Relaxed structures from a DFT study of an O vacancy near the interface of Si4O5N2 on Si(001)

They can include metastable forms and reference structures, such as a clean host or a free molecule. Learned potentials proposed many of the starting structures, and made any amorphous part.

A periodic cell (H6N22O53Si154, charge +2), relaxed in r2SCAN:
235
Lattice="11.5491 0 0 0 11.5491 0 -0.5436 -0.5228 28.8671" pbc="T T T"
O 10.912 7.294 0.172
O 3.299 11.331 0.335
O 0.385 11.355 0.296
Si 10.286 11.44 0.445
Si 2.182 3.548 0.628
Si 9.29 3.848 0.559
O 5.138 6.013 0.595
Si 4.576 7.531 0.633
Si 4.946 11.255 0.594
Si 5.193 3.267 0.811
Si 9.459 7.455 0.987
Si 2.273 7.583 0.998
Si 1.834 11.352 1.105
Si 9.55 1.793 1.809
O 5.565 8.077 1.813
Si 9.533 9.592 1.94
Si 5.465 5.227 2.033
Si 1.783 5.522 2.02
Si 5.487 1.451 2.141
Si 1.819 1.83 2.238
Si 9.365 5.525 2.225
Si 5.528 9.659 2.282
Si 1.804 9.41 2.372
Si 7.581 1.718 3.263
Si 11.338 1.859 3.407
Si 7.382 5.601 3.414
Si 11.391 5.556 3.415
Si 7.609 9.66 3.386
Si 3.637 5.543 3.496
Si 11.318 9.47 3.494
Si 3.689 1.716 3.618
Si 3.672 9.559 3.728
Si 7.491 3.651 4.738
Si 7.492 7.612 4.7
Si 7.58 -0.066 4.825
Si 11.351 7.504 4.801
Si 11.356 11.446 4.79
Si 3.69 3.678 4.919
Si 11.368 3.707 4.862
Si 3.694 7.501 4.87
Si 3.639 11.435 5.052
Si 9.401 7.538 6.126
Si 9.469 -0.102 6.199
Si 1.738 3.681 6.233
Si 5.638 3.67 6.214
Si 9.408 3.701 6.163
Si 1.728 7.539 6.176
Si 5.635 7.559 6.178
Si 5.654 11.43 6.223
Si 1.661 -0.111 6.254
Si 5.639 5.629 7.547
Si 9.419 5.634 7.533
Si 1.714 9.474 7.536
Si 9.445 9.479 7.508
Si 1.723 1.783 7.617
Si 5.62 1.771 7.6
Si 9.454 1.799 7.575
Si 1.741 5.63 7.571
Si 5.615 9.484 7.55
Si 3.676 1.758 8.928
Si 7.535 1.764 8.945
Si 3.693 5.641 8.91
Si 7.531 5.639 8.939
Si 11.351 5.639 8.919
Si 3.652 9.501 8.872
Si 7.536 9.495 8.906
Si 11.355 9.491 8.9
Si 11.362 1.783 8.961
Si -0.168 -0.158 10.309
Si 3.663 -0.163 10.289
Si 7.527 -0.154 10.316
Si -0.17 3.705 10.29
Si 3.681 3.689 10.259
Si 7.522 3.694 10.269
Si -0.168 7.59 10.266
Si 3.661 7.6 10.251
Si 7.532 7.587 10.272
Si 1.771 3.673 11.641
Si 5.599 3.697 11.626
Si 9.439 3.656 11.614
Si 9.465 7.618 11.622
Si 5.586 7.669 11.607
Si 1.764 -0.166 11.693
Si 5.572 -0.155 11.666
Si 9.46 -0.15 11.678
Si 1.75 7.572 11.655
Si 9.489 5.628 12.836
Si 5.533 5.706 12.843
Si 5.569 1.772 13.013
Si 9.45 1.766 13.046
Si 1.764 5.605 12.963
Si 1.756 1.764 13.056
Si 1.807 9.466 13.086
Si 5.62 9.528 13.111
Si 9.455 9.501 13.072
Si 7.52 5.793 14.041
Si -0.207 5.463 14.258
Si 3.701 5.686 14.323
Si -0.178 1.72 14.441
Si 7.489 1.731 14.385
Si 3.681 1.82 14.444
Si -0.153 9.432 14.415
Si 3.719 9.463 14.533
Si 7.564 9.628 14.52
Si 7.33 3.874 15.271
Si -0.116 7.379 15.553
Si 7.54 7.554 15.6
Si -0.173 -0.219 15.815
Si 3.735 -0.099 15.817
Si -0.242 3.631 15.822
Si 3.626 3.816 15.752
Si 3.754 7.485 15.891
Si 7.625 -0.014 16.058
Si 9.08 3.867 16.736
Si 5.643 4.453 16.814
Si 9.492 7.076 16.811
Si 1.756 0.194 17.042
H 1.737 1.693 17.021
Si 5.803 6.808 16.985
Si 1.7 6.903 16.955
Si 1.718 4.39 17.079
Si 5.574 -0.053 17.321
N 9.296 5.418 17.432
Si 9.695 -0.025 17.497
O 8.311 2.733 17.709
O 5.36 10.108 18.226
O 6.083 3.94 18.343
O 1.4 7.87 18.251
N 5.641 1.347 18.405
O 10.248 1.135 18.541
O 6.327 6.965 18.533
N 9.75 7.618 18.45
O 9.483 10.233 18.456
Si 6.924 2.563 18.567
O 1.991 3.722 18.552
Si 9.695 5.986 18.989
Si 1.855 -0.028 19.385
Si 9.389 8.947 19.44
O 11.144 5.445 19.472
N 3.573 -0.082 19.629
O 3.428 8.688 19.625
Si 4.443 9.96 19.593
Si 1.814 8.398 19.722
Si 4.553 1.346 19.794
Si 7.168 7.06 19.928
N 1.049 1.513 19.958
O 7.487 2.223 20.028
Si 1.933 3.057 20.041
N 7.808 8.685 20.036
Si 10.866 1.372 20.052
N 1.185 10.02 20.06
N 8.484 5.866 20.172
N 3.493 2.544 20.572
O 1.342 7.124 20.7
Si 0.449 5.709 20.838
O 10.375 9.058 20.769
O 5.45 9.766 20.843
O 10.603 0.043 20.926
O 10.155 2.594 20.861
O 1.346 4.313 20.98
H 6.157 6.862 20.966
O 7.621 -0.284 21.087
Si 7.048 9.741 21.149
Si -0.109 10.234 21.182
N 5.402 1.223 21.333
Si 7.088 1.252 21.286
Si 9.019 5.409 21.773
H 2.952 0.526 22.092
Si 3.905 1.639 22.078
N 10.751 5.831 22.053
Si 9.256 2.988 22.203
O 7.933 2.021 22.438
O 8.008 6.397 22.626
O 7.339 9.098 22.617
O 0.534 10.376 22.669
Si 7.203 7.639 23.307
O 5.6 7.33 23.364
O 10.133 2.612 23.532
O 3.956 2.067 23.654
Si 10.959 6.125 23.736
H 1.27 4.708 23.756
O 10.786 7.702 24.113
Si 0.971 10.927 24.153
N 0.87 5.444 24.325
O 3.207 8.079 24.335
O 2.48 -0.035 24.372
H 7.063 4.25 24.436
O 0.006 0.618 24.535
O 9.645 5.458 24.461
Si 4.681 7.483 24.685
Si 3.565 1.054 24.909
Si 10.436 1.737 24.862
N 7.814 7.667 24.911
N 0.853 9.513 25.125
N 7.103 4.894 25.213
Si 8.386 6.026 25.324
Si 10.892 8.757 25.347
O 4.892 0.272 25.418
O 4.583 6.014 25.409
O 9.767 9.913 25.401
O 9.167 0.939 25.5
Si 2.176 8.522 25.53
N 5.373 8.607 25.797
O 10.948 2.791 25.973
Si 1.351 5.562 25.974
Si 7.061 8.809 25.992
N 7.262 10.542 25.991
O 3.013 1.961 26.133
Si 5.722 5.135 26.189
O 1.782 7.102 26.218
Si 8.886 11.042 26.178
O 2.479 4.493 26.433
Si 5.927 -0.091 26.627
O 2.955 9.393 26.64
O 10.858 7.945 26.747
N 5.086 3.661 26.809
N 8.874 6.135 26.95
Si 3.393 3.287 27.011
N 0.001 5.266 27.013
Si 4.45 9.095 27.144
O 6.492 1.282 27.29
Si -0.411 3.625 27.331
O 6.287 6.029 27.437
Si 10.457 6.523 27.427
O 7.461 8.38 27.52
O 9.235 -0.475 27.78
Si 6.078 2.733 27.912
Si 7.626 6.8 27.929
N 5.097 10.53 27.868
O 0.718 2.833 28.175
O 4.361 7.889 28.205
O 9.901 3.604 28.347
O 7.426 3.433 28.473
H 1.203 7.311 28.515
N 3.183 2.969 28.737

A periodic cell (H6N22O53Si154, charge +2), relaxed in r2SCAN:
235
Lattice="11.5491 0 0 0 11.5491 0 -0.5436 -0.5228 28.8671" pbc="T T T"
O 10.912 7.26 0.181
O 0.393 11.34 0.291
O 3.298 11.312 0.31
Si 10.302 11.406 0.513
Si 2.171 3.535 0.633
Si 9.291 3.83 0.587
O 5.149 6.016 0.579
Si 4.936 11.244 0.635
Si 4.563 7.524 0.654
Si 5.186 3.272 0.841
Si 9.467 7.426 1.025
Si 2.264 7.578 1.018
Si 1.842 11.339 1.116
Si 9.553 1.778 1.817
O 5.559 8.068 1.823
Si 5.463 5.235 2.034
Si 1.774 5.51 2.006
Si 9.544 9.57 1.962
Si 5.478 1.447 2.143
Si 1.823 1.817 2.223
Si 9.365 5.499 2.247
Si 5.53 9.655 2.287
Si 1.811 9.416 2.378
Si 7.576 1.722 3.267
Si 11.346 1.86 3.412
Si 7.373 5.607 3.422
Si 11.398 5.558 3.429
Si 7.609 9.655 3.391
Si 3.634 5.559 3.492
Si 11.332 9.456 3.513
Si 3.683 1.729 3.626
Si 3.682 9.567 3.736
Si 7.487 3.654 4.735
Si 7.489 7.615 4.704
Si 7.576 -0.062 4.819
Si 11.348 7.502 4.81
Si 11.355 11.452 4.781
Si 3.69 3.693 4.909
Si 11.372 3.706 4.859
Si 3.688 7.514 4.865
Si 3.632 11.453 5.045
Si 9.399 7.544 6.133
Si 1.66 -0.101 6.25
Si 5.648 -0.108 6.217
Si 9.471 -0.093 6.192
Si 1.74 3.697 6.232
Si 5.634 3.685 6.211
Si 9.407 3.714 6.159
Si 1.728 7.546 6.181
Si 5.63 7.568 6.179
Si 5.642 5.641 7.546
Si 9.413 5.645 7.536
Si 1.703 9.49 7.529
Si 5.609 9.497 7.545
Si 9.438 9.494 7.506
Si 1.719 1.798 7.607
Si 5.618 1.784 7.589
Si 9.448 1.811 7.567
Si 1.739 5.644 7.571
Si 3.674 1.782 8.915
Si 7.529 1.788 8.938
Si 3.692 5.657 8.906
Si 7.527 5.654 8.943
Si 11.35 5.656 8.919
Si 3.643 9.521 8.864
Si 7.532 9.514 8.903
Si 11.352 9.509 8.897
Si 11.36 1.806 8.951
Si 3.659 7.622 10.243
Si -0.177 -0.132 10.301
Si 3.655 -0.137 10.273
Si 7.519 -0.129 10.31
Si -0.178 3.724 10.287
Si 3.679 3.709 10.255
Si 7.517 3.712 10.274
Si -0.175 7.613 10.265
Si 7.528 7.609 10.272
Si 1.766 3.696 11.631
Si 5.591 3.73 11.625
Si 9.435 3.682 11.612
Si 1.749 7.593 11.643
Si 9.461 7.638 11.618
Si 5.58 7.695 11.599
Si 1.76 -0.131 11.675
Si 5.559 -0.118 11.65
Si 9.454 -0.116 11.669
Si 9.482 5.651 12.839
Si 5.535 5.741 12.85
Si 5.553 1.803 13.006
Si 9.444 1.799 13.048
Si 1.754 5.627 12.957
Si 1.744 1.795 13.053
Si 1.812 9.503 13.059
Si 9.446 9.534 13.054
Si 5.609 9.566 13.092
Si 7.52 5.819 14.04
Si -0.212 5.488 14.251
Si 3.688 5.725 14.31
Si -0.183 1.76 14.438
Si 7.475 1.781 14.361
Si 3.669 1.866 14.433
Si -0.148 9.46 14.363
Si 3.715 9.514 14.516
Si 7.551 9.67 14.488
Si 7.334 3.904 15.29
Si -0.126 7.426 15.519
Si 7.514 7.608 15.58
Si -0.17 -0.21 15.781
Si 3.75 -0.046 15.813
Si -0.246 3.667 15.842
Si 3.616 3.861 15.75
Si 3.712 7.54 15.867
Si 7.599 0.037 16.021
Si 9.084 3.919 16.735
Si 5.629 4.488 16.802
Si 9.48 7.176 16.754
Si 5.753 6.842 16.907
Si 1.668 6.976 16.944
Si 1.755 0.219 17.008
H 1.722 1.719 17.063
Si 1.72 4.459 17.066
Si 5.588 0.017 17.32
Si 9.655 -0.019 17.384
N 9.294 5.505 17.398
O 8.354 2.835 17.821
O 1.315 7.963 18.248
O 5.359 10.179 18.247
O 6.071 4.022 18.366
N 9.78 7.716 18.442
O 10.281 1.124 18.479
N 5.684 1.404 18.457
O 6.246 7.022 18.486
O 9.4 10.327 18.463
Si 6.933 2.668 18.615
O 2.026 3.821 18.576
Si 9.74 6.071 18.9
Si 1.867 0.036 19.34
Si 9.334 9.032 19.409
O 11.149 5.508 19.474
N 3.569 -0.011 19.65
O 3.33 8.805 19.602
Si 4.409 10.021 19.571
Si 1.731 8.506 19.699
Si 4.576 1.398 19.814
Si 7.077 7.1 19.849
Si 10.953 1.522 19.863
N 1.095 1.593 19.925
Si 2.003 3.149 20.04
N 7.775 8.673 20.041
O 7.44 2.381 20.132
N 8.511 5.976 20.111
N 1.094 10.153 20.113
N 3.533 2.604 20.612
O 7.541 -0.301 20.743
O 1.298 7.228 20.705
O 10.214 2.64 20.823
Si 0.496 5.777 20.799
O 10.252 9.289 20.813
O 5.377 9.726 20.839
H 6.138 6.799 20.927
O 1.374 4.395 20.998
O 10.532 0.343 21.123
Si 6.976 9.764 21.081
Si 7.081 1.201 21.194
Si -0.158 10.369 21.273
N 5.413 1.217 21.378
Si 9.165 6.159 21.617
N 10.772 5.932 22.042
H 2.92 0.583 22.089
Si 3.914 1.659 22.11
Si 9.778 1.681 22.083
O 8.209 1.513 22.358
O 8.083 6.773 22.559
O 7.303 9.318 22.621
O 0.405 10.582 22.77
O 5.628 7.438 23.36
Si 7.184 7.884 23.373
O 10.482 2.016 23.458
O 3.978 2.061 23.682
H 1.352 4.811 23.689
Si 10.936 6.101 23.796
O 10.734 7.673 24.141
O 2.567 -0.092 24.346
N 0.829 5.393 24.329
O 3.229 8.046 24.321
Si 1.051 10.884 24.288
O 9.558 5.444 24.368
H 7.158 4.171 24.508
Si 4.706 7.487 24.704
Si 3.616 1.025 24.937
N 7.816 7.73 24.939
O 0.191 0.471 25.035
Si 10.569 1.563 25.047
N 0.894 9.394 25.073
N 7.085 4.931 25.166
Si 8.361 6.05 25.326
O 4.953 0.258 25.413
O 4.601 6 25.368
Si 10.909 8.726 25.383
O 9.798 9.89 25.433
Si 2.214 8.445 25.541
O 9.206 0.876 25.561
N 5.369 8.601 25.829
O 10.899 2.85 25.93
Si 1.358 5.505 25.986
N 7.273 10.527 26.033
Si 7.044 8.812 26.076
O 3.036 1.909 26.152
Si 5.718 5.114 26.183
O 1.838 7.026 26.214
Si 8.898 10.982 26.259
O 2.483 4.423 26.376
O 2.949 9.367 26.629
Si 5.939 -0.095 26.676
N 5.097 3.642 26.799
O 10.918 7.919 26.77
N 8.891 6.157 26.927
Si 3.405 3.251 27.031
N -0.003 5.247 26.998
Si 4.437 9.094 27.182
O 6.502 1.283 27.313
Si -0.418 3.613 27.35
O 6.301 6.028 27.401
Si 10.471 6.506 27.452
O 7.458 8.36 27.577
O 9.234 11.01 27.835
N 5.089 10.528 27.881
Si 6.08 2.734 27.953
Si 7.636 6.768 27.963
O 0.727 2.807 28.139
O 4.35 7.87 28.207
O 9.893 3.597 28.345
O 7.438 3.442 28.47
H 1.207 7.304 28.526
N 3.181 2.968 28.734

A periodic cell (H6N22O53Si154, charge +1, net moment 1 μB), relaxed in r2SCAN:
235
Lattice="11.5491 0 0 0 11.5491 0 -0.5436 -0.5228 28.8671" pbc="T T T"
O 10.914 7.26 0.167
O 0.398 11.325 0.294
O 3.303 11.297 0.312
Si 10.306 11.391 0.504
Si 2.174 3.524 0.627
Si 9.295 3.818 0.58
O 5.148 6.001 0.584
Si 4.944 11.226 0.624
Si 4.569 7.511 0.651
Si 5.186 3.258 0.83
Si 9.469 7.418 1.008
Si 2.269 7.567 1.012
Si 1.848 11.325 1.116
Si 9.559 1.764 1.812
O 5.554 8.05 1.833
Si 5.465 5.216 2.033
Si 1.779 5.499 2.003
Si 9.549 9.556 1.959
Si 5.481 1.432 2.135
Si 1.829 1.805 2.221
Si 9.372 5.492 2.236
Si 5.532 9.64 2.285
Si 1.817 9.402 2.378
Si 7.579 1.705 3.262
Si 11.35 1.843 3.41
Si 11.401 5.544 3.425
Si 7.38 5.59 3.417
Si 7.613 9.638 3.389
Si 3.637 5.542 3.493
Si 11.337 9.441 3.513
Si 3.688 1.712 3.623
Si 3.687 9.552 3.738
Si 7.492 3.637 4.733
Si 7.493 7.597 4.703
Si 7.579 -0.078 4.818
Si 11.352 7.486 4.81
Si 11.359 11.436 4.783
Si 3.693 3.674 4.909
Si 11.375 3.69 4.857
Si 3.692 7.497 4.867
Si 3.635 11.437 5.047
Si 9.403 7.526 6.135
Si 9.473 -0.111 6.193
Si 1.742 3.677 6.234
Si 5.638 3.666 6.212
Si 9.411 3.695 6.16
Si 1.732 7.528 6.184
Si 5.633 7.549 6.181
Si 5.652 11.423 6.219
Si 1.663 11.43 6.254
Si 5.645 5.621 7.549
Si 9.416 5.625 7.539
Si 1.706 9.471 7.534
Si 5.612 9.478 7.548
Si 9.441 9.475 7.508
Si 1.721 1.779 7.613
Si 5.622 1.766 7.593
Si 9.451 1.792 7.571
Si 1.741 5.624 7.575
Si 3.677 1.761 8.923
Si 7.533 1.768 8.944
Si 3.695 5.636 8.912
Si 7.531 5.633 8.947
Si 11.352 5.634 8.924
Si 3.646 9.5 8.87
Si 7.534 9.494 8.907
Si 11.354 9.488 8.902
Si 11.362 1.786 8.959
Si 3.661 7.6 10.249
Si -0.176 -0.155 10.309
Si 3.658 -0.159 10.281
Si 7.522 -0.151 10.317
Si -0.177 3.704 10.296
Si 3.682 3.688 10.265
Si 7.519 3.691 10.281
Si -0.174 7.592 10.271
Si 7.531 7.588 10.277
Si 1.767 3.675 11.641
Si 5.595 3.709 11.636
Si 9.436 3.661 11.623
Si 1.75 7.57 11.65
Si 9.462 7.614 11.626
Si 5.583 7.672 11.606
Si 1.763 -0.155 11.684
Si 5.563 -0.142 11.661
Si 9.455 -0.14 11.68
Si 9.481 5.63 12.853
Si 5.542 5.721 12.862
Si 5.557 1.78 13.016
Si 1.755 5.606 12.969
Si 1.744 1.771 13.062
Si 9.445 1.775 13.058
Si 1.813 9.476 13.069
Si 5.613 9.539 13.103
Si 9.447 9.508 13.066
Si 7.522 5.803 14.062
Si -0.212 5.466 14.264
Si 3.692 5.707 14.317
Si 3.671 1.842 14.441
Si 7.477 1.754 14.376
Si -0.146 9.43 14.375
Si -0.184 1.736 14.45
Si 3.718 9.483 14.527
Si 7.552 9.636 14.505
Si 7.337 3.881 15.299
Si -0.127 7.399 15.538
Si 7.533 7.581 15.616
Si -0.174 -0.239 15.789
Si 3.746 -0.074 15.817
Si 3.618 3.841 15.752
Si -0.249 3.645 15.854
Si 3.728 7.51 15.887
Si 7.597 0.003 16.034
Si 9.082 3.905 16.754
Si 5.631 4.465 16.809
Si 9.498 7.142 16.808
Si 1.752 0.185 17.016
Si 5.77 6.818 16.952
Si 1.674 6.956 16.955
H 1.72 1.685 17.055
Si 1.722 4.435 17.073
Si 5.579 -0.021 17.33
Si 9.653 -0.069 17.403
N 9.295 5.479 17.417
O 8.348 2.799 17.814
O 1.32 7.958 18.238
O 5.335 10.138 18.243
O 6.06 3.975 18.363
O 10.279 1.081 18.483
N 5.678 1.365 18.458
O 6.242 6.982 18.523
N 9.789 7.672 18.48
O 9.398 10.27 18.461
Si 6.932 2.63 18.617
O 2.046 3.771 18.56
Si 9.695 6.023 18.963
Si 1.862 0.004 19.351
Si 9.324 8.985 19.442
O 11.131 5.444 19.46
O 3.313 8.772 19.622
Si 4.397 9.982 19.583
N 3.563 -0.044 19.653
Si 1.711 8.466 19.714
Si 4.571 1.364 19.818
Si 10.953 1.491 19.866
N 1.095 1.564 19.918
Si 7.104 7.028 19.895
Si 1.999 3.129 20.041
N 7.759 8.637 20.035
O 7.444 2.33 20.125
N 8.458 5.893 20.114
N 1.085 10.129 20.12
N 3.53 2.575 20.61
O 7.533 -0.339 20.746
O 1.263 7.189 20.692
O 10.212 2.624 20.801
Si 0.426 5.734 20.82
O 10.238 9.295 20.827
O 5.369 9.706 20.844
H 6.115 6.787 20.945
O 1.37 4.365 20.979
O 10.534 0.336 21.134
Si 6.974 9.718 21.083
Si 7.082 1.16 21.197
Si -0.168 10.355 21.281
N 5.412 1.192 21.379
Si 8.979 5.6 21.739
N 10.736 5.849 22.028
H 2.922 0.564 22.096
Si 3.915 1.641 22.108
Si 9.766 1.696 22.078
O 8.205 1.482 22.36
O 8.101 6.73 22.521
O 7.292 9.283 22.623
O 0.412 10.573 22.774
Si 7.224 7.812 23.325
O 5.645 7.399 23.361
O 10.48 2.013 23.453
O 3.982 2.048 23.681
H 1.341 4.805 23.685
Si 10.934 6.103 23.723
O 10.756 7.682 24.093
N 0.832 5.409 24.317
O 3.239 8.03 24.322
Si 1.055 10.872 24.287
O 2.573 -0.106 24.353
H 7.101 4.269 24.397
O 9.595 5.452 24.404
Si 4.721 7.469 24.689
Si 3.622 1.012 24.934
N 7.833 7.714 24.922
O 0.198 0.467 25.029
Si 10.574 1.556 25.036
N 0.904 9.386 25.08
N 7.103 4.912 25.175
Si 8.376 6.045 25.314
Si 10.914 8.704 25.346
O 4.959 0.246 25.414
O 4.607 5.987 25.371
O 9.812 9.881 25.422
Si 2.222 8.43 25.539
O 9.216 0.867 25.564
N 5.38 8.585 25.82
O 10.909 2.837 25.928
Si 1.352 5.5 25.965
Si 7.059 8.793 26.044
N 7.284 10.514 26.025
O 3.043 1.895 26.152
Si 5.731 5.104 26.176
O 1.845 7.016 26.225
Si 8.909 10.966 26.246
O 2.475 4.41 26.367
O 2.962 9.347 26.632
Si 5.952 -0.112 26.668
O 10.909 7.895 26.737
N 5.098 3.631 26.796
N 8.885 6.135 26.929
Si 3.405 3.246 27.019
N 0.005 5.234 27.003
Si 4.454 9.074 27.171
O 6.508 1.267 27.314
Si -0.414 3.604 27.343
O 6.302 6.004 27.412
Si 10.468 6.491 27.433
O 7.46 8.348 27.557
O 9.242 10.992 27.829
Si 6.081 2.72 27.941
Si 7.636 6.76 27.949
N 5.099 10.511 27.877
O 0.721 2.791 28.144
O 4.37 7.86 28.213
O 9.893 3.58 28.338
O 7.434 3.425 28.478
H 1.21 7.3 28.524
N 3.181 2.96 28.728

A periodic cell (H6N22O53Si154, charge +1, net moment 1 μB), relaxed in r2SCAN:
235
Lattice="11.5491 0 0 0 11.5491 0 -0.5436 -0.5228 28.8671" pbc="T T T"
O 10.924 7.236 0.195
O 3.307 11.323 0.324
O 0.398 11.35 0.31
Si 10.307 11.415 0.538
Si 9.307 3.841 0.576
O 5.181 6.027 0.592
Si 4.948 11.258 0.635
Si 2.213 3.559 0.662
Si 4.588 7.532 0.66
Si 5.212 3.291 0.829
Si 9.474 7.421 1.019
Si 2.287 7.581 1.015
Si 1.851 11.349 1.127
Si 9.566 1.79 1.827
O 5.564 8.074 1.846
Si 5.483 5.239 2.043
Si 1.799 5.524 2.025
Si 9.555 9.563 1.966
Si 5.492 1.463 2.137
Si 1.845 1.827 2.235
Si 9.376 5.499 2.249
Si 5.54 9.666 2.292
Si 1.823 9.417 2.376
Si 7.587 1.722 3.271
Si 11.361 1.863 3.417
Si 7.389 5.601 3.433
Si 11.409 5.556 3.432
Si 7.621 9.65 3.394
Si 3.655 5.562 3.506
Si 11.344 9.447 3.515
Si 3.703 1.727 3.632
Si 3.691 9.566 3.739
Si 7.494 3.646 4.744
Si 7.498 7.611 4.71
Si 7.585 -0.068 4.82
Si 11.356 7.495 4.816
Si 11.363 11.445 4.779
Si 3.7 3.688 4.915
Si 11.381 3.704 4.865
Si 3.699 7.514 4.873
Si 3.642 11.448 5.049
Si 9.406 7.532 6.138
Si 1.666 -0.114 6.248
Si 9.479 -0.107 6.192
Si 1.748 3.685 6.237
Si 5.641 3.671 6.219
Si 9.414 3.701 6.165
Si 1.736 7.534 6.186
Si 5.639 7.557 6.185
Si 5.657 11.424 6.218
Si 9.415 5.63 7.541
Si 1.705 9.477 7.532
Si 5.612 9.483 7.55
Si 9.441 9.479 7.51
Si 1.72 1.78 7.607
Si 5.621 1.763 7.589
Si 9.452 1.793 7.569
Si 1.743 5.631 7.576
Si 5.644 5.628 7.55
Si 3.674 1.751 8.912
Si 7.531 1.759 8.937
Si 3.695 5.637 8.911
Si 7.527 5.631 8.947
Si 11.351 5.637 8.921
Si 3.643 9.499 8.868
Si 7.532 9.492 8.907
Si 11.354 9.489 8.901
Si 11.362 1.783 8.954
Si 3.679 3.677 10.245
Si 3.654 7.6 10.249
Si -0.18 -0.156 10.307
Si 3.651 -0.164 10.28
Si 7.515 -0.157 10.315
Si -0.179 3.701 10.286
Si 7.512 3.681 10.268
Si -0.18 7.592 10.268
Si 7.521 7.584 10.276
Si 9.429 3.649 11.603
Si 1.77 3.662 11.621
Si 5.585 3.684 11.617
Si 1.742 7.565 11.649
Si 9.453 7.612 11.619
Si 5.572 7.663 11.607
Si 1.756 -0.164 11.684
Si 5.555 -0.153 11.658
Si 9.447 -0.148 11.674
Si 9.467 5.618 12.826
Si 5.518 5.691 12.835
Si 1.753 5.587 12.948
Si 5.546 1.766 13.014
Si 9.434 1.77 13.043
Si 1.739 1.767 13.051
Si 1.797 9.468 13.074
Si 5.601 9.532 13.104
Si 9.437 9.501 13.063
Si 7.498 5.775 14.021
Si -0.222 5.422 14.22
Si 3.683 5.674 14.309
Si -0.194 1.716 14.426
Si 3.657 1.821 14.44
Si 7.471 1.756 14.366
Si -0.164 9.414 14.382
Si 3.703 9.471 14.528
Si 7.543 9.647 14.501
Si 7.312 3.881 15.296
Si -0.127 7.344 15.49
Si 7.491 7.56 15.552
Si -0.19 -0.236 15.783
Si 3.721 -0.09 15.826
Si -0.294 3.613 15.828
Si 3.586 3.812 15.758
Si 3.724 7.482 15.868
Si 7.603 0.024 16.035
Si 9.457 7.08 16.683
Si 9.041 3.864 16.771
Si 5.593 4.482 16.792
Si 1.676 6.858 16.905
Si 1.723 0.136 17.037
Si 5.775 6.829 16.957
H 1.705 1.632 17.119
Si 1.663 4.348 17.067
Si 5.577 0.015 17.308
Si 9.665 0.013 17.417
N 9.261 5.446 17.438
O 8.267 2.781 17.817
O 1.379 7.832 18.21
O 5.398 10.163 18.21
O 6.002 4.013 18.348
N 9.771 7.719 18.29
O 10.222 1.128 18.517
N 5.626 1.384 18.459
O 6.328 7.015 18.52
O 9.471 10.305 18.452
Si 6.852 2.662 18.631
O 1.863 3.662 18.564
Si 9.759 6.101 18.896
Si 9.298 8.975 19.287
Si 1.808 -0.109 19.374
O -0.353 5.595 19.448
O 3.474 8.681 19.498
Si 4.444 9.982 19.528
N 3.528 -0.1 19.615
Si 1.889 8.331 19.646
Si 4.494 1.339 19.806
Si 7.145 7.187 19.899
Si 10.813 1.193 20.04
N 0.988 1.395 20.002
Si 1.841 2.979 20.037
N 7.762 8.822 20.019
N 1.168 9.881 20.08
O 7.311 2.495 20.166
N 8.671 6.275 20.196
N 3.41 2.517 20.577
O 1.558 7.043 20.64
O 10.533 -0.237 20.799
O 7.548 -0.123 20.795
Si 0.556 5.729 20.795
O 10.289 8.721 20.826
O 5.402 9.795 20.817
O 10.093 2.335 20.927
O 1.25 4.246 20.994
H 6.218 6.883 20.988
Si 6.993 9.934 21.084
Si -0.098 10.057 21.215
Si 6.991 1.34 21.275
N 5.317 1.2 21.364
Si 9.546 7.004 21.471
N 10.928 6.169 22.019
H 2.86 0.518 22.097
Si 3.822 1.623 22.09
Si 9.274 2.727 22.303
O 7.899 1.836 22.523
O 8.408 7.28 22.53
O 7.269 9.553 22.652
O 0.483 10.326 22.699
O 5.745 7.541 23.359
Si 7.286 8.095 23.375
O 10.202 2.399 23.58
O 3.903 2.058 23.657
H 1.214 4.649 23.748
Si 10.971 6.161 23.76
O 10.805 7.72 24.206
Si 1.01 10.877 24.193
H 7.114 4.376 24.347
N 0.836 5.395 24.317
O 9.581 5.534 24.336
O 3.277 8.122 24.313
O 2.518 -0.077 24.365
O 0.061 0.536 24.657
Si 4.764 7.553 24.671
Si 3.579 1.036 24.928
Si 10.502 1.661 24.982
N 7.862 7.827 24.958
N 7.121 4.996 25.143
N 0.903 9.474 25.14
O 4.638 6.055 25.318
Si 8.395 6.126 25.292
O 4.922 0.271 25.412
Si 10.937 8.77 25.448
Si 2.234 8.493 25.527
O 9.821 9.931 25.5
O 9.218 0.932 25.64
N 5.397 8.637 25.843
O 11.017 2.796 25.992
Si 1.36 5.527 25.962
Si 5.744 5.162 26.147
Si 7.068 8.859 26.104
N 7.282 10.572 26.055
O 3.041 1.941 26.154
O 1.829 7.058 26.157
Si 8.907 11.032 26.292
O 2.498 4.463 26.38
Si 5.929 -0.064 26.664
O 2.968 9.364 26.658
N 5.111 3.692 26.782
O 10.942 7.956 26.835
N 8.907 6.198 26.91
Si 3.42 3.287 27.02
N 0.02 5.262 27.01
Si 4.459 9.107 27.192
O 6.485 1.319 27.297
Si -0.381 3.623 27.368
O 6.317 6.052 27.39
Si 10.488 6.519 27.456
O 7.464 8.39 27.607
Si 6.091 2.776 27.929
Si 7.652 6.79 27.949
N 5.098 10.552 27.887
O 9.214 11.03 27.88
O 0.741 2.835 28.204
O 4.39 7.886 28.226
O 9.905 3.616 28.339
O 7.453 3.461 28.464
H 1.233 7.297 28.521
N 3.206 2.998 28.732
